Relaxed crystal structures

YMnFe (Imma), relaxed in r2SCAN:
{"group": "Imma", "cell": {"a": 5.39, "b": 5.284, "c": 7.737}, "sites": [["Y", "4e", 0, 0.25, 0.6275], ["Fe", "4a", 0, 0, 0], ["Mn", "4c", 0.25, 0.25, 0.25]]}

Y5FeSb3 (P63/mcm), relaxed in r2SCAN:
{"group": "P6_3/mcm", "cell": {"a": 9.132, "c": 6.364}, "sites": [["Y", "4d", "1/3", "2/3", 0], ["Y", "6g", 0.2587, 0, 0.25], ["Sb", "6g", 0.616, 0, 0.25], ["Fe", "2b", 0, 0, 0]]}

YFeC (P4/mmm), relaxed in r2SCAN:
{"group": "P4/mmm", "cell": {"a": 3.568, "c": 3.733}, "sites": [["Y", "1a", 0, 0, 0], ["C", "1c", 0.5, 0.5, 0], ["Fe", "1d", 0.5, 0.5, 0.5]]}

YFeC (I4/mmm), relaxed in r2SCAN:
{"group": "I4/mmm", "cell": {"a": 8.886, "c": 5.065}, "sites": [["Y", "8j", 0.1951, 0.5, 0], ["Fe", "8h", 0.1482, 0.1482, 0], ["C", "8i", 0.3035, 0, 0]]}

Y3FeC2 (Pmmm), relaxed in r2SCAN:
{"group": "Pmmm", "cell": {"a": 3.69, "b": 3.649, "c": 8.306}, "sites": [["Y", "2q", 0, 0, 0.198], ["Y", "1h", 0.5, 0.5, 0.5], ["Fe", "1f", 0.5, 0.5, 0], ["C", "1e", 0, 0.5, 0], ["C", "1c", 0, 0, 0.5]]}

Y4Fe3C3 (Pm-3n), relaxed in r2SCAN:
{"group": "Pm-3n", "cell": {"a": 7.226}, "sites": [["Y", "8e", 0.25, 0.25, 0.25], ["Fe", "6b", 0, 0.5, 0.5], ["C", "6c", 0.25, 0, 0.5]]}

Y4Fe3C3 (P-43n), relaxed in r2SCAN:
{"group": "P-43n", "cell": {"a": 7.219}, "sites": [["Y", "8e", 0.2355, 0.2355, 0.2355], ["Fe", "6b", 0, 0.5, 0.5], ["C", "6c", 0.25, 0.5, 0]]}

Y3Mn5Fe (P1), relaxed in r2SCAN:
{"group": "P1", "cell": {"a": 5.476, "b": 5.497, "c": 12.304, "alpha": 102.81, "beta": 102.56, "gamma": 90.67}, "sites": [["Y", "1a", 0, 0, 0], ["Y", "1a", 0.0745, 0.5989, 0.1616], ["Y", "1a", 0.3285, 0.3196, 0.6532], ["Y", "1a", 0.4125, 0.9085, 0.8257], ["Y", "1a", 0.6547, 0.6682, 0.3242], ["Y", "1a", 0.7475, 0.2401, 0.4883], ["Mn", "1a", 0.0409, 0.7771, 0.5744], ["Mn", "1a", 0.1896, 0.9367, 0.4045], ["Mn", "1a", 0.2015, 0.4316, 0.4007], ["Mn", "1a", 0.2076, 0.4621, 0.9095], ["Mn", "1a", 0.5272, 0.7807, 0.0786], ["Mn", "1a", 0.538, 0.7784, 0.5744], ["Mn", "1a", 0.5403, 0.2748, 0.0815], ["Mn", "1a", 0.7036, 0.4358, 0.91], ["Mn", "1a", 0.859, 0.1122, 0.7423], ["Mn", "1a", 0.8882, 0.616, 0.7438], ["Fe", "1a", 0.3734, 0.1075, 0.2429], ["Fe", "1a", 0.862, 0.1083, 0.2416]]}

Y3Mn5Fe (Imma), relaxed in r2SCAN:
{"group": "Imma", "cell": {"a": 16.587, "b": 5.538, "c": 7.677}, "sites": [["Y", "4e", 0, 0.25, 0.6317], ["Y", "8i", 0.3351, 0.25, 0.623], ["Fe", "4a", 0, 0, 0], ["Mn", "8f", 0.3348, 0, 0], ["Mn", "8i", 0.0807, 0.25, 0.2463], ["Mn", "4c", 0.25, 0.25, 0.25]]}

Y3Fe2C3 (I4/mmm), relaxed in r2SCAN:
{"group": "I4/mmm", "cell": {"a": 3.584, "c": 20.063}, "sites": [["Y", "2a", 0, 0, 0], ["Y", "4e", 0, 0, 0.1881], ["Fe", "4e", 0, 0, 0.4064], ["C", "2b", 0, 0, 0.5], ["C", "4e", 0, 0, 0.3142]]}
